Relaxed surfaces of Cs3Te4Sc2 (P-3m1)

Miller indices refer to the conventional cell with roughly a = 4.3 Å, c = 22.3 Å. A slab's termination, or an adsorbate's site, needn't be the most stable one. Unless it was free, the lattice is the bulk crystal's, which may come from another functional.

A (0001) slab (3 Cs, 2 Sc and 4 Te atoms), relaxed in r2SCAN+rVV10:
9
Lattice="4.3599 0 0 -2.18 3.7758 0 0 0 33.6221" pbc="T T F"
Cs 2.18 1.259 8.201
Te 0 0 10.844
Sc 0 2.517 12.458
Te 2.18 1.259 14.026
Cs 0 0 16.811
Te 0 2.517 19.596
Sc 2.18 1.259 21.164
Te 0 0 22.778
Cs 0 2.517 25.421

A (11-22) slab (15 Cs, 10 Sc and 20 Te atoms), relaxed in r2SCAN+rVV10 with the first 19 atoms held:
45
Lattice="7.5516 0 0 0 22.7495 0 0 0 28.2427" pbc="T T F"
Cs 0 21.078 11.982
Te 2.517 1.057 12.515
Cs 1.259 12.199 12.469
Sc 5.034 2.596 12.815
Te 3.776 14.816 12.98
Te 0 4.174 13.123
Sc 6.293 16.393 13.288
Cs 2.517 6.79 13.634
Te 1.259 17.932 13.589
Cs 3.776 20.661 14.121
Cs 5.034 11.781 14.609
Te 6.293 0.639 14.654
Sc 1.259 2.179 14.955
Te 0 14.398 15.12
Te 3.776 3.756 15.263
Sc 2.517 15.975 15.428
Te 5.034 17.515 15.728
Cs 6.293 6.372 15.774
Cs 0 20.243 16.261
Cs 0.893 15.729 7.019
Te 4.251 16.159 8.353
Te 1.09 18.773 9.212
Cs 3.802 21.616 9.449
Cs 6.613 5.8 9.783
Sc 6.357 17.268 9.768
Cs 4.802 12.943 9.893
Te 6.374 1.681 10.223
Te 3.332 4.595 10.682
Te 0.156 15.093 10.843
Sc 1.204 2.883 11.058
Sc 2.516 16.891 11.109
Te 4.881 18.524 11.679
Te 2.671 0.048 16.563
Sc 5.036 1.681 17.134
Sc 6.348 15.688 17.185
Te 7.396 3.479 17.4
Te 4.22 13.977 17.561
Te 1.177 16.89 18.02
Cs 2.749 5.628 18.35
Sc 1.195 1.304 18.474
Cs 0.939 12.772 18.46
Cs 3.75 19.705 18.794
Te 6.461 22.548 19.031
Te 3.301 2.413 19.889
Cs 6.659 2.842 21.224

A (01-12) slab (9 Cs, 6 Sc and 12 Te atoms), relaxed in r2SCAN+rVV10 with the first 11 atoms held:
27
Lattice="4.3599 0 0 0 23.5703 0 0 0 26.871" pbc="T T F"
Te 0 5.642 11.527
Te 2.18 16.719 11.767
Cs 2.18 8.57 11.866
Sc 0 18.645 12.444
Te 2.18 20.534 13.134
Cs 0 0 13.436
Te 2.18 3.036 13.737
Sc 0 4.925 14.427
Cs 2.18 15 15.005
Te 2.18 6.851 15.104
Te 0 17.929 15.344
Cs 0 5.269 7.774
Te 0 16.409 7.809
Sc 2.18 17.735 9.081
Cs 2.18 22.623 9.396
Te 0 19.693 9.743
Te 0 2.121 9.881
Cs 0 13.936 10.393
Sc 2.18 3.683 11.085
Sc 2.18 19.888 15.786
Cs 0 9.635 16.478
Te 0 21.449 16.99
Te 0 3.878 17.128
Cs 2.18 0.947 17.475
Sc 2.18 5.835 17.79
Te 0 7.162 19.062
Cs 0 18.301 19.097
